Relaxed structures from a DFT study of a neutral Ge atom on Si's site in clean Si(001)-2×1, with its top layer of Sb

They can include metastable forms and reference structures, such as a clean host or a free molecule. Learned potentials proposed many of the starting structures, and made any amorphous part.

A slab (GeH32Sb16Si207), relaxed in r2SCAN+rVV10 with the first 64 atoms held:
256
Lattice="15.3748 0 0 0 15.3748 0 0 0 32.5" pbc="T T F"
H 1.133 1.922 6
H 2.711 1.922 6
H 4.977 1.922 6
H 6.554 1.922 6
H 8.82 1.922 6
H 10.398 1.922 6
H 12.664 1.922 6
H 14.242 1.922 6
H 1.133 5.766 6
H 2.711 5.766 6
H 4.977 5.766 6
H 6.554 5.766 6
H 8.82 5.766 6
H 10.398 5.766 6
H 12.664 5.766 6
H 14.242 5.766 6
H 1.133 9.609 6
H 2.711 9.609 6
H 4.977 9.609 6
H 6.554 9.609 6
H 8.82 9.609 6
H 10.398 9.609 6
H 12.664 9.609 6
H 14.242 9.609 6
H 1.133 13.453 6
H 2.711 13.453 6
H 4.977 13.453 6
H 6.554 13.453 6
H 8.82 13.453 6
H 10.398 13.453 6
H 12.664 13.453 6
H 14.242 13.453 6
Si 0 1.922 6.968
Si 3.844 1.922 6.968
Si 7.687 1.922 6.968
Si 11.531 1.922 6.968
Si 0 5.766 6.968
Si 3.844 5.766 6.968
Si 7.687 5.766 6.968
Si 11.531 5.766 6.968
Si 0 9.609 6.968
Si 3.844 9.609 6.968
Si 7.687 9.609 6.968
Si 11.531 9.609 6.968
Si 0 13.453 6.968
Si 3.844 13.453 6.968
Si 7.687 13.453 6.968
Si 11.531 13.453 6.968
Si 0 0 8.327
Si 3.844 0 8.327
Si 7.687 0 8.327
Si 11.531 0 8.327
Si 0 3.844 8.327
Si 3.844 3.844 8.327
Si 7.687 3.844 8.327
Si 11.531 3.844 8.327
Si 0 7.687 8.327
Si 3.844 7.687 8.327
Si 7.687 7.687 8.327
Si 11.531 7.687 8.327
Si 0 11.531 8.327
Si 3.844 11.531 8.327
Si 7.687 11.531 8.327
Si 11.531 11.531 8.327
Si 1.922 0 9.682
Si 5.765 0 9.688
Si 9.609 0 9.682
Si 13.453 0 9.688
Si 1.922 3.844 9.682
Si 5.764 3.841 9.685
Si 9.611 3.841 9.68
Si 13.453 3.844 9.688
Si 1.922 7.687 9.682
Si 5.766 7.687 9.688
Si 9.609 7.687 9.682
Si 13.453 7.687 9.688
Si 1.922 11.531 9.682
Si 5.764 11.534 9.685
Si 9.611 11.534 9.679
Si 13.453 11.531 9.688
Si 1.922 1.922 11.038
Si 5.765 1.921 11.049
Si 9.609 1.921 11.039
Si 13.453 1.922 11.049
Si 1.922 5.766 11.039
Si 5.762 5.762 11.044
Si 9.613 5.762 11.034
Si 13.453 5.766 11.049
Si 1.922 9.609 11.039
Si 5.762 9.613 11.044
Si 9.613 9.613 11.034
Si 13.453 9.609 11.049
Si 1.922 13.453 11.038
Si 5.765 13.454 11.049
Si 9.609 13.454 11.039
Si 13.453 13.453 11.049
Si 0.006 1.922 12.403
Si 3.837 1.922 12.403
Si 7.694 1.918 12.403
Si 11.525 1.922 12.403
Si 7.694 5.739 12.385
Si 0.006 5.766 12.403
Si 3.837 5.765 12.404
Si 11.525 5.765 12.404
Si 0.006 9.609 12.403
Si 3.837 9.61 12.404
Si 7.694 9.636 12.385
Si 11.524 9.61 12.404
Si 0.006 13.453 12.403
Si 3.837 13.453 12.403
Si 7.694 13.457 12.403
Si 11.525 13.453 12.403
Si 0.009 0 13.763
Si 3.834 0 13.763
Si 7.697 0 13.764
Si 11.521 0 13.763
Si 0.01 3.844 13.763
Si 3.833 3.843 13.763
Si 7.697 3.837 13.763
Si 11.522 3.843 13.763
Si 0.01 7.687 13.763
Si 3.827 7.687 13.763
Ge 7.697 7.687 13.765
Si 11.528 7.687 13.764
Si 0.01 11.531 13.762
Si 3.833 11.532 13.763
Si 7.697 11.538 13.763
Si 11.522 11.532 13.763
Si 1.921 0 15.143
Si 5.765 0 15.102
Si 9.609 0 15.143
Si 13.453 0 15.102
Si 1.922 3.844 15.143
Si 5.765 3.844 15.101
Si 9.61 3.844 15.142
Si 13.453 3.844 15.102
Si 1.918 7.687 15.144
Si 5.738 7.687 15.122
Si 13.457 7.687 15.103
Si 1.922 11.531 15.143
Si 5.765 11.531 15.101
Si 9.61 11.531 15.142
Si 13.453 11.531 15.102
Si 9.637 7.687 15.164
Si 1.922 1.922 16.511
Si 5.765 1.922 16.453
Si 9.61 1.922 16.511
Si 13.453 1.922 16.453
Si 1.921 5.765 16.512
Si 5.761 5.762 16.459
Si 9.614 5.762 16.518
Si 13.453 5.765 16.454
Si 1.921 9.61 16.512
Si 5.761 9.613 16.459
Si 9.614 9.613 16.518
Si 13.453 9.61 16.454
Si 1.922 13.453 16.511
Si 5.765 13.452 16.453
Si 9.61 13.453 16.511
Si 13.453 13.453 16.453
Si 3.874 1.922 17.842
Si 7.657 1.923 17.841
Si 11.562 1.922 17.842
Si 15.344 1.922 17.841
Si 3.871 5.763 17.846
Si 7.657 5.766 17.842
Si 11.565 5.763 17.846
Si 15.344 5.764 17.842
Si 3.871 9.612 17.846
Si 7.657 9.609 17.842
Si 11.566 9.612 17.846
Si 15.344 9.611 17.842
Si 3.874 13.453 17.842
Si 7.657 13.452 17.841
Si 11.562 13.453 17.842
Si 15.344 13.453 17.841
Si 3.887 0 19.201
Si 7.645 0 19.199
Si 11.575 0 19.201
Si 15.332 0 19.2
Si 3.884 3.842 19.204
Si 7.644 3.844 19.202
Si 11.576 3.841 19.204
Si 15.332 3.843 19.203
Si 3.886 7.688 19.202
Si 7.645 7.688 19.2
Si 11.576 7.688 19.202
Si 15.332 7.687 19.2
Si 3.884 11.533 19.204
Si 7.645 11.531 19.201
Si 11.576 11.534 19.204
Si 15.332 11.532 19.203
Si 1.922 0 20.472
Si 9.609 0 20.471
Si 1.921 3.842 20.475
Si 9.61 3.843 20.472
Si 1.921 7.687 20.472
Si 9.61 7.687 20.471
Si 1.92 11.533 20.475
Si 9.61 11.531 20.472
Si 5.767 0 20.644
Si 13.455 0 20.645
Si 5.765 3.844 20.645
Si 13.453 3.842 20.648
Si 5.767 7.688 20.645
Si 13.455 7.688 20.645
Si 5.765 11.532 20.645
Si 13.453 11.533 20.648
Si 1.921 1.92 21.799
Si 9.609 1.921 21.797
Si 1.921 5.766 21.798
Si 9.61 5.766 21.797
Si 1.921 9.609 21.798
Si 9.61 9.609 21.797
Si 1.921 13.455 21.799
Si 9.609 13.454 21.797
Si 5.766 1.922 22.038
Si 13.454 1.92 22.041
Si 5.766 5.766 22.038
Si 13.454 5.766 22.04
Si 5.766 9.609 22.038
Si 13.454 9.609 22.039
Si 5.766 13.454 22.039
Si 13.455 13.455 22.041
Si 0.112 1.921 23.263
Si 3.733 1.919 23.26
Si 7.799 1.923 23.259
Si 11.419 1.919 23.26
Si 0.112 5.764 23.261
Si 3.733 5.767 23.259
Si 7.8 5.765 23.259
Si 11.42 5.767 23.259
Si 0.112 9.611 23.261
Si 3.732 9.607 23.259
Si 7.799 9.61 23.259
Si 11.42 9.607 23.259
Si 0.112 13.454 23.263
Si 3.733 13.455 23.26
Si 7.799 13.453 23.26
Si 11.42 13.456 23.259
Sb 0.443 0.001 24.948
Sb 3.394 0 24.947
Sb 8.126 0 24.943
Sb 11.076 0 24.946
Sb 0.454 3.843 24.946
Sb 3.406 3.843 24.942
Sb 8.14 3.844 24.944
Sb 11.092 3.843 24.941
Sb 0.441 7.688 24.944
Sb 3.391 7.687 24.945
Sb 8.128 7.688 24.943
Sb 11.079 7.687 24.945
Sb 0.453 11.531 24.945
Sb 3.406 11.531 24.942
Sb 8.142 11.531 24.944
Sb 11.093 11.531 24.941
